Relaxed structures from a DFT study of HfCp(NMe2)3 adsorbed on α-cristobalite SiO2(101) with 4.9 single silanols per nm²

They can include metastable forms and reference structures, such as a clean host or a free molecule. Learned potentials proposed many of the starting structures, and made any amorphous part.

A slab (C11H39HfN3O64Si32), relaxed in r2SCAN+rVV10 with the first 40 atoms held:
150
Lattice="12.8567 0 0 -2.0524 12.6918 0 0 0 32" pbc="T T F"
H 7.08 2.814 5
H 3.353 5.987 5
H -0.375 9.16 5
H 8.755 12.333 5
H 1.73 0.184 5.474
H 10.859 3.357 5.474
H 7.132 6.53 5.474
H 3.405 9.703 5.474
O 5.86 1.102 6.332
O 2.133 4.275 6.332
O 11.262 7.448 6.332
O 7.535 10.621 6.332
Si 6.589 2.542 6.355
Si 2.862 5.715 6.355
Si -0.866 8.888 6.355
Si 8.264 12.061 6.355
Si 2.254 0.294 6.843
O 9.267 0.518 6.773
Si 11.383 3.467 6.843
O 5.539 3.691 6.773
Si 7.656 6.64 6.843
O 1.812 6.864 6.773
Si 3.929 9.813 6.843
O 10.941 10.037 6.773
O 0 2.816 6.898
O 9.129 5.989 6.898
O 5.402 9.162 6.898
O 1.675 12.335 6.898
Si 5.232 0.017 7.345
O 2.383 1.84 7.29
Si 1.505 3.19 7.345
O 11.512 5.013 7.29
Si 10.634 6.363 7.345
O 7.785 8.186 7.29
Si 6.907 9.536 7.345
O 4.058 11.358 7.29
O 7.806 2.577 7.414
O 4.078 5.75 7.414
O 0.351 8.923 7.414
O 9.48 12.096 7.414
Si 9.1 1.719 7.848
Si 5.374 4.893 7.846
O 10.407 2.669 7.867
O 6.681 5.843 7.864
Si 1.652 8.065 7.855
O 2.954 9.021 7.863
Si 10.779 11.241 7.862
O -0.77 12.188 7.863
O 5.265 0.654 8.824
O 1.551 3.795 8.837
O 10.682 6.967 8.841
O 6.946 10.174 8.825
O 8.849 1.143 9.337
O 5.136 4.329 9.336
O 1.468 7.506 9.359
O 10.58 10.726 9.385
O 0.074 2.131 10.247
O 5.506 8.473 10.211
O 1.762 11.663 10.225
Si 4.594 0.393 10.26
Si 0.886 3.533 10.282
O 9.206 5.316 10.263
Si 10.036 6.707 10.293
Si 6.282 9.893 10.262
O 3.576 1.592 10.604
O -0.118 4.761 10.585
O 9.028 7.93 10.609
O 5.251 11.084 10.611
Si 9.354 1.319 10.86
Si 5.647 4.511 10.857
Si 1.935 7.702 10.899
Si 11.038 10.913 10.932
O 10.824 0.691 11.029
O 7.112 3.854 11.004
O 3.419 7.11 11.134
O -0.338 10.313 11.149
O 9.465 2.875 11.293
Si 8.633 4.261 11.349
O 5.795 6.07 11.268
O 2.027 9.267 11.302
O 5.756 0.391 11.386
Si 12.333 1.159 11.408
O 2.033 3.528 11.423
O 11.18 6.686 11.434
Si 4.972 7.455 11.361
O 7.437 9.896 11.396
Si 1.214 10.657 11.378
O -1.743 12.455 11.413
Si 5.013 12.213 11.746
O 8.336 0.52 11.843
Si 3.38 2.703 11.774
O 4.613 3.748 11.827
Si -0.328 5.844 11.774
O 0.897 6.903 11.838
Si 8.766 9.041 11.752
O 10.012 10.066 11.86
O 12.409 1.989 12.781
O 8.78 4.998 12.794
O 5.208 8.171 12.813
O 1.427 11.38 12.83
H -0.404 4.093 13.113
H 6.114 8.123 13.149
H 3.188 1.014 13.209
O 3.274 1.974 13.216
O -0.478 5.059 13.184
O 8.431 8.29 13.162
H 4.918 10.547 13.232
H 2.335 11.386 13.163
O 4.682 11.482 13.17
H 8.76 7.387 13.253
H 9.841 2.21 13.52
H 8.924 4.445 13.573
H 12.43 1.61 13.758
H 8.356 12.339 13.812
H 1.332 0.164 14.138
H 8.776 10.668 14.192
H 7.081 11.201 14.26
C 9.588 2.43 14.544
C 8.117 11.497 14.476
H 10.808 11.844 14.711
H 1.442 2.532 14.828
H 7.945 0.995 14.995
H 11.021 4.073 15.028
C -1.409 12.687 14.974
N -0.156 1.193 15.241
C 8.597 1.789 15.327
C 10.231 3.41 15.351
C 0.729 2.299 15.627
H 0.153 3.202 15.84
H -0.8 12.399 15.842
N 8.301 11.849 15.872
Hf 10.819 1.083 16.219
H 1.308 2.05 16.527
H 8.615 9.876 16.545
C 8.647 2.353 16.623
C 9.648 3.356 16.634
H 6.935 10.423 16.62
C 7.978 10.748 16.75
H 8.028 2.064 17.459
H 9.928 3.966 17.478
H 10.599 12.381 17.607
H 8.115 11.039 17.792
N 11.176 1.084 18.208
C 12.298 0.204 18.508
H 0.293 0.756 18.929
H 9.822 2.345 19.191
H 9.961 12.118 19.231
C 10.683 1.715 19.408
H 11.454 2.339 19.883
H 10.374 0.965 20.15

A slab (C11H39HfN3O64Si32), relaxed in r2SCAN+rVV10 with the first 40 atoms held:
150
Lattice="12.8567 0 0 -2.0524 12.6918 0 0 0 32" pbc="T T F"
H 7.08 2.814 5
H 3.353 5.987 5
H -0.375 9.16 5
H 8.755 12.333 5
H 1.73 0.184 5.474
H 10.859 3.357 5.474
H 7.132 6.53 5.474
H 3.405 9.703 5.474
O 5.86 1.102 6.332
O 2.133 4.275 6.332
O 11.262 7.448 6.332
O 7.535 10.621 6.332
Si 6.589 2.542 6.355
Si 2.862 5.715 6.355
Si -0.866 8.888 6.355
Si 8.264 12.061 6.355
Si 2.254 0.294 6.843
O 9.267 0.518 6.773
Si 11.383 3.467 6.843
O 5.539 3.691 6.773
Si 7.656 6.64 6.843
O 1.812 6.864 6.773
Si 3.929 9.813 6.843
O 10.941 10.037 6.773
O 0 2.816 6.898
O 9.129 5.989 6.898
O 5.402 9.162 6.898
O 1.675 12.335 6.898
Si 5.232 0.017 7.345
O 2.383 1.84 7.29
Si 1.505 3.19 7.345
O 11.512 5.013 7.29
Si 10.634 6.363 7.345
O 7.785 8.186 7.29
Si 6.907 9.536 7.345
O 4.058 11.358 7.29
O 7.806 2.577 7.414
O 4.078 5.75 7.414
O 0.351 8.923 7.414
O 9.48 12.096 7.414
Si 9.101 1.718 7.846
O 10.407 2.671 7.867
Si 5.378 4.894 7.85
O 6.683 5.846 7.865
Si 1.648 8.064 7.851
O 2.953 9.016 7.865
Si 10.781 11.24 7.854
O -0.774 12.195 7.863
O 5.254 0.655 8.826
O 1.552 3.808 8.834
O 10.632 6.992 8.832
O 6.957 10.174 8.822
O 8.867 1.132 9.333
O 1.431 7.481 9.342
O 5.185 4.34 9.355
O 10.605 10.684 9.361
O 5.548 8.468 10.23
Si 4.635 0.377 10.286
O 0.093 2.165 10.277
Si 0.917 3.559 10.291
O 9.296 5.311 10.338
Si 10.039 6.751 10.311
Si 6.313 9.895 10.269
O 1.822 11.64 10.257
O -0.084 4.775 10.635
O 5.256 11.068 10.605
O 3.608 1.564 10.665
O 9.007 7.933 10.688
Si 9.409 1.281 10.845
Si 5.71 4.515 10.876
Si 1.986 7.651 10.853
Si -1.745 10.876 10.89
O 10.886 0.65 10.972
O 7.178 3.863 11.041
O 3.463 7.018 10.98
O -0.273 10.247 11.092
O 9.531 2.834 11.288
O 5.838 6.065 11.32
Si 4.981 7.433 11.344
O 2.113 9.211 11.256
O -1.635 12.435 11.312
O 5.823 0.385 11.382
Si 12.393 1.094 11.36
O 2.076 3.531 11.417
Si 8.713 4.228 11.386
O 11.254 6.795 11.373
O 7.471 9.921 11.393
Si 1.275 10.59 11.37
O 8.41 0.477 11.834
Si 3.425 2.716 11.794
O 4.682 3.727 11.837
Si -0.311 5.91 11.768
Si 8.808 9.098 11.805
O 10.075 10.094 11.846
Si 5.069 12.18 11.769
O 0.991 6.863 11.856
O 5.16 8.08 12.826
O 12.506 1.703 12.863
O 8.929 4.896 12.857
O 1.456 11.23 12.855
H -0.418 2.656 12.99
H 4.922 9.008 12.954
O -0.597 5.172 13.193
H 2.365 11.282 13.178
O 4.78 11.431 13.164
H 6.373 1.783 13.349
O 3.341 2.078 13.283
O 8.65 8.499 13.301
H 2.745 1.332 13.398
H 11.347 5.271 13.49
H 7.881 7.943 13.455
H 8.617 4.375 13.61
H 9.018 1.873 13.855
H 5.237 11.726 14.057
C 6.849 2.265 14.191
H 7.497 11.031 14.25
C 8.244 2.327 14.453
H 9.776 0.049 14.634
H 4.945 0.107 14.748
C 7.365 11.792 15.031
C 6.18 2.988 15.204
H 5.682 9.794 15.183
H 5.11 3.12 15.269
N 5.959 11.879 15.444
C 8.432 3.09 15.63
H 3.556 0.583 15.727
C 2.405 12.645 15.718
H 2.081 11.596 15.762
H 8.011 11.51 15.872
C 5.543 10.567 15.951
H 9.381 3.297 16.103
C 7.154 3.489 16.099
H 4.491 10.582 16.238
Hf 7.19 0.958 16.298
N 5.356 0.284 16.809
H 6.138 10.259 16.821
H 6.955 4.071 16.986
C 4.696 0.193 18.092
H 3.819 0.855 18.14
N 8.089 1.193 18.094
H 8.702 3.184 18.347
H 5.529 11.838 18.273
H 2.286 11.862 18.285
C 6.088 12.614 18.805
H 5.376 0.475 18.895
C 8.757 2.223 18.854
H 7.119 12.256 18.927
H 9.817 1.981 19.015
H 7.694 0.01 19.805
H 8.3 2.339 19.847

A slab (C11H39HfN3O64Si32), relaxed in r2SCAN+rVV10 with the first 40 atoms held:
150
Lattice="12.8567 0 0 -2.0524 12.6918 0 0 0 32" pbc="T T F"
H 7.08 2.814 5
H 3.353 5.987 5
H -0.375 9.16 5
H 8.755 12.333 5
H 1.73 0.184 5.474
H 10.859 3.357 5.474
H 7.132 6.53 5.474
H 3.405 9.703 5.474
O 5.86 1.102 6.332
O 2.133 4.275 6.332
O 11.262 7.448 6.332
O 7.535 10.621 6.332
Si 6.589 2.542 6.355
Si 2.862 5.715 6.355
Si -0.866 8.888 6.355
Si 8.264 12.061 6.355
Si 2.254 0.294 6.843
O 9.267 0.518 6.773
Si 11.383 3.467 6.843
O 5.539 3.691 6.773
Si 7.656 6.64 6.843
O 1.812 6.864 6.773
Si 3.929 9.813 6.843
O 10.941 10.037 6.773
O 0 2.816 6.898
O 9.129 5.989 6.898
O 5.402 9.162 6.898
O 1.675 12.335 6.898
Si 5.232 0.017 7.345
O 2.383 1.84 7.29
Si 1.505 3.19 7.345
O 11.512 5.013 7.29
Si 10.634 6.363 7.345
O 7.785 8.186 7.29
Si 6.907 9.536 7.345
O 4.058 11.358 7.29
O 7.806 2.577 7.414
O 4.078 5.75 7.414
O 0.351 8.923 7.414
O 9.48 12.096 7.414
Si 9.103 1.72 7.848
Si 5.374 4.89 7.847
O 10.408 2.673 7.866
O 6.68 5.843 7.866
Si 1.653 8.065 7.851
O 2.953 9.022 7.863
Si 10.782 11.238 7.855
O -0.775 12.196 7.863
O 5.266 0.684 8.806
O 1.518 3.819 8.834
O 10.666 6.987 8.832
O 6.91 10.17 8.831
O 8.895 1.155 9.347
O 5.147 4.292 9.329
O 1.476 7.49 9.35
O 10.611 10.671 9.36
Si 4.605 0.415 10.243
O 1.782 11.683 10.202
O 0.079 2.185 10.297
Si 0.877 3.595 10.295
O 9.218 5.348 10.285
Si 10.025 6.754 10.29
O 5.537 8.497 10.311
Si 6.282 9.933 10.299
O 3.563 1.599 10.588
O -0.121 4.813 10.646
O 9.017 7.972 10.619
O 5.251 11.125 10.652
Si 5.67 4.481 10.847
Si 9.391 1.348 10.872
Si 1.986 7.708 10.873
Si -1.755 10.884 10.893
O 7.139 3.828 11.008
O 10.858 0.714 11.079
O 3.446 7.067 11.102
O -0.276 10.288 11.136
O 5.819 6.039 11.224
O 2.113 9.277 11.233
O 9.517 2.908 11.292
O -1.658 12.45 11.274
O 5.774 0.449 11.353
Si 12.386 1.117 11.387
O 2.051 3.584 11.41
Si 8.652 4.275 11.352
O 11.184 6.761 11.413
Si 4.992 7.418 11.398
O 7.478 9.978 11.39
Si 1.279 10.65 11.351
Si 3.369 2.712 11.748
O 8.359 0.572 11.845
O 4.646 3.702 11.831
Si -0.319 5.95 11.792
O 0.93 6.967 11.842
Si 8.786 9.103 11.756
O 10.064 10.092 11.85
Si 5.024 12.267 11.783
O 8.812 5.005 12.803
O 1.535 11.351 12.806
O 12.467 1.75 12.885
O 5.164 7.991 12.903
H 2.446 11.279 13.134
H 3.272 1.018 13.197
H 0.485 1.978 13.218
O 3.114 1.971 13.177
H 6.066 8.173 13.195
O 8.444 8.39 13.181
O 4.68 11.627 13.211
O -0.437 5.295 13.269
H 8.813 7.511 13.321
H 6.483 1.898 13.354
H 11.734 4.633 13.385
H 8.56 4.478 13.574
H 9.123 1.973 13.885
H 5.194 11.864 14.068
C 6.951 2.377 14.201
H 7.422 11.114 14.156
C 8.345 2.43 14.475
H 9.812 0.095 14.614
H 5.027 0.169 14.772
C 7.37 11.838 14.981
H 5.559 9.927 15.138
C 6.278 3.105 15.208
H 5.21 3.247 15.269
N 5.996 11.975 15.47
C 4.515 0.093 15.738
H 3.642 0.761 15.706
C 8.527 3.191 15.654
H 8.041 11.479 15.772
H 2.094 11.753 15.826
C 5.537 10.666 15.949
H 9.473 3.393 16.134
C 7.248 3.599 16.111
Hf 7.266 1.063 16.311
H 4.513 10.731 16.318
N 5.416 0.433 16.825
H 6.176 10.286 16.758
H 7.045 4.181 16.997
C 4.748 0.395 18.106
H 3.889 1.081 18.132
N 8.147 1.287 18.119
H 5.6 11.927 18.289
H 2.312 12.08 18.326
H 8.756 3.279 18.379
C 8.194 0.017 18.832
H 5.434 0.682 18.903
C 8.803 2.319 18.888
H 7.173 12.36 18.976
H 9.861 2.078 19.067
H 7.727 0.102 19.823
H 8.33 2.437 19.873

A slab (C11H39HfN3O64Si32), relaxed in r2SCAN+rVV10 with the first 40 atoms held:
150
Lattice="12.8567 0 0 -2.0524 12.6918 0 0 0 32" pbc="T T F"
H 7.08 2.814 5
H 3.353 5.987 5
H -0.375 9.16 5
H 8.755 12.333 5
H 1.73 0.184 5.474
H 10.859 3.357 5.474
H 7.132 6.53 5.474
H 3.405 9.703 5.474
O 5.86 1.102 6.332
O 2.133 4.275 6.332
O 11.262 7.448 6.332
O 7.535 10.621 6.332
Si 6.589 2.542 6.355
Si 2.862 5.715 6.355
Si -0.866 8.888 6.355
Si 8.264 12.061 6.355
Si 2.254 0.294 6.843
O 9.267 0.518 6.773
Si 11.383 3.467 6.843
O 5.539 3.691 6.773
Si 7.656 6.64 6.843
O 1.812 6.864 6.773
Si 3.929 9.813 6.843
O 10.941 10.037 6.773
O 0 2.816 6.898
O 9.129 5.989 6.898
O 5.402 9.162 6.898
O 1.675 12.335 6.898
Si 5.232 0.017 7.345
O 2.383 1.84 7.29
Si 1.505 3.19 7.345
O 11.512 5.013 7.29
Si 10.634 6.363 7.345
O 7.785 8.186 7.29
Si 6.907 9.536 7.345
O 4.058 11.358 7.29
O 7.806 2.577 7.414
O 4.078 5.75 7.414
O 0.351 8.923 7.414
O 9.48 12.096 7.414
Si 9.105 1.721 7.842
O 10.408 2.673 7.865
Si 5.379 4.894 7.852
O 6.681 5.849 7.863
Si 1.646 8.064 7.853
O 2.953 9.014 7.865
Si 10.781 11.243 7.854
O -0.77 12.192 7.862
O 5.262 0.621 8.842
O 1.545 3.784 8.842
O 10.661 7.005 8.824
O 6.94 10.148 8.838
O 8.886 1.139 9.328
O 1.402 7.502 9.348
O 5.198 4.336 9.355
O 10.585 10.723 9.371
O 9.24 5.307 10.229
O 5.438 8.503 10.249
O 1.736 11.629 10.238
Si 4.584 0.351 10.277
O 0.081 2.125 10.293
Si 0.895 3.524 10.294
Si 10.011 6.731 10.27
Si 6.271 9.889 10.28
O 3.584 1.57 10.614
O -0.117 4.747 10.595
O 8.976 7.92 10.62
O 5.272 11.113 10.615
Si 9.391 1.339 10.847
Si 5.678 4.537 10.889
Si 1.908 7.658 10.878
Si 11.046 10.9 10.913
O 3.38 7.022 11.019
O 10.844 0.674 11.053
O 7.153 3.922 11.111
O -0.351 10.251 11.136
O 9.531 2.895 11.249
O 5.773 6.095 11.308
O 2.028 9.218 11.306
O 5.717 0.301 11.432
Si 12.355 1.134 11.443
O 2.054 3.524 11.421
Si 8.701 4.277 11.364
O 11.176 6.731 11.388
Si 4.899 7.449 11.364
O 7.412 9.853 11.425
Si 1.199 10.604 11.38
O -1.708 12.436 11.413
Si -0.37 5.851 11.75
O 8.321 0.593 11.802
Si 3.406 2.699 11.771
O 4.64 3.737 11.823
Si 8.77 9.038 11.774
O 9.984 10.099 11.829
Si 5.05 12.233 11.762
O 0.888 6.864 11.852
O 12.449 1.919 12.842
O 8.897 4.942 12.837
O 1.364 11.304 12.847
O 5.074 8.071 12.853
H 4.866 8.999 13
O -0.709 5.078 13.143
H 9.811 5.059 13.132
H 8.552 11.856 13.149
O 3.335 1.993 13.225
H -0.497 4.132 13.151
O 8.691 8.36 13.244
H 2.263 11.41 13.181
O 4.847 11.491 13.2
H 2.974 1.102 13.254
H 8.25 7.507 13.308
H 12.438 1.542 13.814
H 5.57 11.542 13.839
H 9.749 1.527 14.078
H 10.906 11.269 14.066
C 8.017 12.015 14.074
H 10.894 9.557 14.498
C 9.608 0.573 14.563
C -1.626 10.548 14.827
H -0.527 10.562 14.82
H 1.621 2.112 14.935
H 7.831 9.952 14.889
C 7.619 11.007 14.989
H 1.556 0.362 15.212
H -0.28 3.474 15.257
N 12.559 1.356 15.406
C 1.161 1.325 15.543
H 10.999 2.771 15.646
C 8.94 0.345 15.782
C 12.074 2.677 15.819
N 10.702 10.902 16.135
C 6.933 11.644 16.053
Hf 9.358 12.402 16.117
H 8.489 1.1 16.407
H 1.488 1.485 16.58
H 12.262 2.87 16.884
H 10.83 8.95 16.926
H 6.521 11.148 16.919
C 11.131 9.98 17.161
H -0.63 9.981 17.264
H 0.363 0.229 18.023
N 11.107 0.092 18.08
H 10.696 10.25 18.124
H 9.064 0.049 18.548
C 12.386 0.373 18.72
C 10.024 0.248 19.02
H 12.439 1.405 19.093
H 9.995 1.268 19.432
H 10.51 12.392 19.572
H 8.081 12.253 19.871

A slab (C11H39HfN3O64Si32), relaxed in r2SCAN+rVV10 with the first 40 atoms held:
150
Lattice="12.8567 0 0 -2.0524 12.6918 0 0 0 32" pbc="T T F"
H 7.08 2.814 5
H 3.353 5.987 5
H -0.375 9.16 5
H 8.755 12.333 5
H 1.73 0.184 5.474
H 10.859 3.357 5.474
H 7.132 6.53 5.474
H 3.405 9.703 5.474
O 5.86 1.102 6.332
O 2.133 4.275 6.332
O 11.262 7.448 6.332
O 7.535 10.621 6.332
Si 6.589 2.542 6.355
Si 2.862 5.715 6.355
Si -0.866 8.888 6.355
Si 8.264 12.061 6.355
Si 2.254 0.294 6.843
O 9.267 0.518 6.773
Si 11.383 3.467 6.843
O 5.539 3.691 6.773
Si 7.656 6.64 6.843
O 1.812 6.864 6.773
Si 3.929 9.813 6.843
O 10.941 10.037 6.773
O 0 2.816 6.898
O 9.129 5.989 6.898
O 5.402 9.162 6.898
O 1.675 12.335 6.898
Si 5.232 0.017 7.345
O 2.383 1.84 7.29
Si 1.505 3.19 7.345
O 11.512 5.013 7.29
Si 10.634 6.363 7.345
O 7.785 8.186 7.29
Si 6.907 9.536 7.345
O 4.058 11.358 7.29
O 7.806 2.577 7.414
O 4.078 5.75 7.414
O 0.351 8.923 7.414
O 9.48 12.096 7.414
Si 9.107 1.72 7.849
Si 1.649 8.061 7.849
O 10.407 2.678 7.863
Si 5.379 4.892 7.85
O 6.679 5.849 7.862
O 2.951 9.019 7.864
Si 10.782 11.238 7.854
O -0.776 12.196 7.863
O 5.214 0.657 8.833
O 1.526 3.862 8.806
O 10.645 7.014 8.822
O 6.926 10.165 8.827
O 8.93 1.146 9.348
O 5.212 4.301 9.345
O 1.449 7.445 9.328
O 10.611 10.662 9.355
O 0.059 2.215 10.215
Si 0.838 3.634 10.238
Si 4.581 0.465 10.307
O 9.15 5.42 10.268
Si 9.968 6.818 10.268
O 5.425 8.608 10.327
Si 6.245 10 10.277
O 1.719 11.754 10.33
O 5.272 11.258 10.539
O -0.188 4.839 10.56
O 8.981 8.05 10.601
O 3.591 1.694 10.667
Si 9.405 1.403 10.873
Si 5.673 4.578 10.874
Si 1.933 7.682 10.855
Si 11.081 10.906 10.889
O 10.876 0.801 11.149
O 3.397 7.058 11.109
O 9.525 2.979 11.203
O 7.129 3.947 11.184
O 5.814 6.154 11.167
O 2.06 9.259 11.154
O -0.318 10.285 11.178
O -1.654 12.481 11.218
O 5.77 0.482 11.404
Si 12.432 1.167 11.357
O 1.992 3.669 11.364
Si 8.678 4.341 11.384
O 11.128 6.817 11.398
Si 4.926 7.488 11.392
O 7.417 10.029 11.395
Si 1.242 10.629 11.4
Si -0.406 5.945 11.725
O 8.349 0.659 11.845
Si 3.33 2.857 11.771
O 4.599 3.855 11.842
O 0.87 6.933 11.824
Si 8.737 9.169 11.75
O 10.007 10.166 11.848
Si 5.051 12.313 11.751
O -0.165 1.84 12.821
O 8.933 4.962 12.873
O 5.066 8.028 12.912
O 1.53 11.148 12.914
H 0.747 1.801 13.146
O -0.759 5.196 13.132
O 4.802 11.449 13.082
O 2.94 2.257 13.229
H 9.86 4.967 13.155
H 5.941 8.316 13.195
O 8.397 8.456 13.175
H 2.443 11.016 13.201
H 6.889 2.375 13.309
H -0.344 4.34 13.29
H 8.774 7.587 13.342
H 8.272 12.686 13.419
H 3.654 2.004 13.831
H 10.146 2.388 13.895
H 5.109 0.504 14.016
H 5.006 11.641 14.034
C 6.412 2.287 14.273
H 7.442 11.521 14.446
C 8.018 12.447 14.456
C 5.46 1.308 14.647
C 10.029 2.097 14.948
H 8.961 12.259 14.99
N 9.326 0.833 15.083
H 3.68 9.974 15.161
H 11.037 2.039 15.382
C 6.639 3.113 15.395
H 7.308 3.961 15.425
H 2.812 11.503 15.394
H 9.497 2.903 15.464
H 6.104 9.85 15.781
C 3.599 10.867 15.796
N 4.867 11.576 15.869
Hf 7.541 0.851 16.034
C 5.075 1.554 15.994
C 5.881 10.693 16.449
C 5.807 2.666 16.454
H 4.37 0.971 16.568
H 6.818 11.227 16.629
H 3.28 10.53 16.792
H 5.757 3.099 17.441
H 5.544 10.285 17.411
H 10.184 1.175 17.658
N 8.117 1.023 17.987
C 9.47 1.175 18.482
H 6.151 0.841 18.722
H 9.596 2.113 19.045
C 7.17 1.005 19.082
H 9.741 0.354 19.164
H 7.177 1.947 19.652
H 7.398 0.197 19.794

A slab (H16O64Si32), relaxed in r2SCAN+rVV10 with the first 40 atoms held:
112
Lattice="12.8567 0 0 -2.0524 12.6918 0 0 0 25" pbc="T T F"
H 7.08 2.814 5
H 3.353 5.987 5
H -0.375 9.16 5
H 8.755 12.333 5
H 1.73 0.184 5.474
H 10.859 3.357 5.474
H 7.132 6.53 5.474
H 3.405 9.703 5.474
O 5.86 1.102 6.332
O 2.133 4.275 6.332
O 11.262 7.448 6.332
O 7.535 10.621 6.332
Si 6.589 2.542 6.355
Si 2.862 5.715 6.355
Si -0.866 8.888 6.355
Si 8.264 12.061 6.355
Si 2.254 0.294 6.843
O 9.267 0.518 6.773
Si 11.383 3.467 6.843
O 5.539 3.691 6.773
Si 7.656 6.64 6.843
O 1.812 6.864 6.773
Si 3.929 9.813 6.843
O 10.941 10.037 6.773
O 0 2.816 6.898
O 9.129 5.989 6.898
O 5.402 9.162 6.898
O 1.675 12.335 6.898
Si 5.232 0.017 7.345
O 2.383 1.84 7.29
Si 1.505 3.19 7.345
O 11.512 5.013 7.29
Si 10.634 6.363 7.345
O 7.785 8.186 7.29
Si 6.907 9.536 7.345
O 4.058 11.358 7.29
O 7.806 2.577 7.414
O 4.078 5.75 7.414
O 0.351 8.923 7.414
O 9.48 12.096 7.414
Si 9.104 1.719 7.847
Si 5.376 4.893 7.848
O 10.407 2.674 7.866
O 6.682 5.845 7.865
Si 1.649 8.064 7.851
O 2.954 9.018 7.864
Si 10.779 11.238 7.852
O -0.774 12.192 7.863
O 5.259 0.641 8.836
O 1.554 3.825 8.824
O 10.639 6.988 8.835
O 6.948 10.174 8.823
O 8.9 1.139 9.342
O 5.169 4.319 9.342
O 1.448 7.486 9.345
O 10.581 10.672 9.35
Si 4.63 0.377 10.297
O 0.112 2.164 10.252
Si 0.922 3.567 10.28
O 9.28 5.333 10.345
Si 10.043 6.762 10.316
O 5.547 8.478 10.254
Si 6.32 9.9 10.277
O 1.817 11.641 10.277
O -0.088 4.775 10.627
O 5.272 11.084 10.624
O 3.619 1.574 10.671
O 9.022 7.955 10.684
Si 9.445 1.317 10.853
Si 5.705 4.488 10.857
Si 1.993 7.661 10.86
Si -1.743 10.86 10.869
O 10.915 0.683 11.016
O 7.175 3.832 11.005
O 3.47 7.028 11.005
O -0.28 10.201 11.028
O 9.559 2.872 11.278
O 5.849 6.043 11.279
Si 4.999 7.412 11.348
O 2.117 9.22 11.269
O -1.606 12.422 11.268
O 5.811 0.364 11.409
Si 12.445 1.091 11.351
O 2.086 3.555 11.396
Si 8.695 4.236 11.37
O 11.251 6.786 11.389
O 7.482 9.937 11.393
Si 1.247 10.582 11.369
O 8.42 0.532 11.836
Si 3.415 2.723 11.804
O 4.694 3.711 11.842
Si -0.305 5.905 11.765
O 0.989 6.869 11.847
Si 8.815 9.11 11.81
Si 5.1 12.226 11.751
O 10.085 10.102 11.851
O -0.196 1.692 12.847
O 5.232 8.007 12.846
O 8.842 4.891 12.856
O 1.313 11.211 12.861
H -0.397 2.621 13.011
H 4.935 8.904 13.034
O -0.556 5.138 13.18
H 2.165 11.493 13.207
O 4.889 11.465 13.184
O 3.27 2.097 13.287
O 8.639 8.499 13.296
H 2.452 1.627 13.477
H 7.813 8.036 13.464
H 8.374 4.47 13.579
H 11.481 5.366 13.628
H 5.403 11.773 13.932
